Relaxed surfaces of Li2BaSnTe4 (I-42m)

Miller indices refer to the conventional cell with roughly a = 7.7 Å, c = 9.2 Å. A slab's termination, or an adsorbate's site, needn't be the most stable one. Unless it was free, the lattice is the bulk crystal's, which may come from another functional.

A (100) slab (2 Ba, 4 Li, 2 Sn and 8 Te atoms), relaxed in r2SCAN+rVV10 with the first 4 atoms held:
16
Lattice="7.7205 0 0 0 8.9141 0 0 0 22.8492" pbc="T T F"
Te 1.594 2.886 11.089
Te 6.126 6.028 11.089
Te 5.455 1.571 11.76
Te 2.266 7.343 11.76
Te 6.177 2.779 7.879
Te 1.543 6.135 7.879
Sn 0 4.457 9.395
Ba 0 0 9.505
Li 4.08 2.643 9.67
Li 3.64 6.272 9.67
Li 0.22 1.815 13.179
Li 7.5 7.1 13.179
Ba 3.86 4.457 13.344
Sn 3.86 0 13.454
Te 2.317 1.678 14.97
Te 5.404 7.236 14.97

A (100) slab with H added as an adsorbate (2 Ba, 1 H, 4 Li, 2 Sn and 8 Te atoms, net moment 1 μB), relaxed in r2SCAN+rVV10 with the first 8 atoms held:
17
Lattice="7.7205 0 0 0 8.9141 0 0 0 22.8492" pbc="T T F"
Te 6.177 2.779 6.629
Te 1.543 6.135 6.629
Sn 0 4.457 8.145
Ba 0 0 8.255
Li 4.08 2.643 8.42
Li 3.64 6.272 8.42
Te 1.594 2.886 9.839
Te 6.126 6.028 9.839
Te 2.292 7.476 10.537
Te 5.628 1.793 10.766
Sn 3.897 0.152 12.146
Li 0.323 6.176 12.055
Ba 3.548 4.403 12.217
Li 0.382 2.843 12.365
H 0.944 4.613 12.696
Te 5.598 7.088 13.199
Te 2.46 1.558 13.945

A (100) slab (2 Ba, 4 Li, 2 Sn and 8 Te atoms), relaxed in r2SCAN+rVV10 with the first 8 atoms held:
16
Lattice="7.7205 0 0 0 8.9141 0 0 0 22.8492" pbc="T T F"
Te 6.177 2.779 6.629
Te 1.543 6.135 6.629
Sn 0 4.457 8.145
Ba 0 0 8.255
Li 4.08 2.643 8.42
Li 3.64 6.272 8.42
Te 1.594 2.886 9.839
Te 6.126 6.028 9.839
Te 5.584 1.511 10.814
Te 2.141 7.407 10.807
Li 0.388 1.727 12.046
Li 7.342 7.166 12.041
Ba 3.863 4.455 12.167
Sn 3.862 0 12.431
Te 2.384 1.768 13.902
Te 5.341 7.143 13.899
